Relaxed structures from a DFT study of a free-standing (100) film of 8 cation layers cut from tetragonal (P42/nmc) HfO2; indexed on a 3.6 × 3.6 × 5.2 Å cell, with 1 × (O added as a peroxide) on each face per 37 Å² cell

They can include metastable forms, forms that only their symmetry keeps from distorting, and reference structures, such as a clean host or a free molecule. Many lattices were held, and may come from another functional. Learned potentials proposed many of the starting structures, and made any amorphous part.

A film (16 Hf and 34 O atoms), relaxed in r2SCAN+rVV10:
50
Lattice="5.1571 0 0 0 7.1306 0 0 0 27.1" pbc="T T F"
O 2.708 1.77 6.977
O 0.268 1.042 7.148
O 0.272 2.514 7.149
O 0.945 5.332 7.121
O 3.408 5.342 7.268
Hf 2.193 3.627 7.489
Hf 2.186 7.048 7.492
Hf 4.818 5.337 8.748
O 3.6 0.109 9.026
O 3.599 3.439 9.013
Hf 5.072 1.777 9.125
O 1.05 3.741 9.216
O 1.039 6.931 9.199
O 1.451 1.756 10.657
O 4.157 5.323 10.747
O 4.007 1.8 10.933
Hf 2.54 3.571 10.913
Hf 2.569 7.126 10.913
O 1.659 5.365 11.22
O 1.06 3.457 12.569
Hf 0.013 5.356 12.591
O 3.652 7.061 12.644
O 1.082 0.091 12.714
Hf 5.108 1.761 12.679
O 3.668 3.635 12.678
O 4.063 1.713 14.422
Hf 2.622 3.587 14.422
O 1.491 5.257 14.387
O 1.514 1.89 14.532
O 4.078 5.417 14.457
Hf 2.56 7.122 14.51
O 0.914 7.113 15.882
Hf 0.033 1.777 16.187
O 3.723 3.548 16.167
Hf 0.004 5.352 16.188
O 3.573 0.025 16.353
O 1.123 3.592 16.443
O 1.524 1.607 17.885
O 1.535 5.547 17.902
Hf 2.66 3.571 17.976
O 4.132 1.909 18.088
O 4.131 5.239 18.075
Hf 2.913 0.011 18.352
Hf 0.382 1.721 19.611
Hf 0.388 5.431 19.609
O 4.323 0.006 19.833
O 1.63 0.016 19.979
O 2.302 2.834 19.952
O 2.306 4.306 19.953
O 5.023 3.577 20.123

A film (16 Hf and 34 O atoms), relaxed in r2SCAN+rVV10:
50
Lattice="5.1571 0 0 0 7.1306 0 0 0 27.7" pbc="T T F"
O 3.13 1.114 6.997
O 3.13 2.588 6.998
O 0.239 5.417 7.322
O 0.597 1.851 7.465
O 2.695 5.416 7.452
Hf 1.4 3.734 7.718
Hf 1.4 7.099 7.717
Hf 4.072 1.851 8.837
Hf 4.035 5.417 8.941
O 5.113 0.051 9.152
O 5.112 3.653 9.152
O 2.61 0.128 9.311
O 2.61 3.576 9.311
O 3.677 1.851 10.986
O 3.639 5.418 11.03
O 1.149 5.418 11.141
O 1.16 1.852 11.172
Hf 2.178 0.077 11.361
Hf 2.18 3.627 11.361
Hf 4.854 1.854 12.659
Hf 4.867 5.415 12.67
O 0.737 0.066 12.886
O 0.739 3.639 12.883
O 3.406 0.083 12.973
O 3.407 3.622 12.969
O 4.343 1.865 14.731
O 4.343 5.405 14.727
O 1.854 1.849 14.817
O 1.855 5.422 14.814
Hf 2.882 0.072 15.03
Hf 2.895 3.633 15.042
Hf 0.413 1.86 16.339
Hf 0.414 5.41 16.339
O 1.432 3.636 16.528
O 1.443 0.07 16.559
O 4.11 0.068 16.671
O 4.072 3.637 16.714
O 5.138 1.911 18.389
O 5.138 5.359 18.39
O 2.636 1.834 18.549
O 2.635 5.436 18.548
Hf 3.713 0.069 18.759
Hf 3.676 3.636 18.863
Hf 1.191 1.753 19.982
Hf 1.191 5.518 19.983
O 5.053 0.071 20.248
O 1.993 3.635 20.235
O 2.351 0.07 20.378
O 4.618 2.899 20.702
O 4.617 4.373 20.703
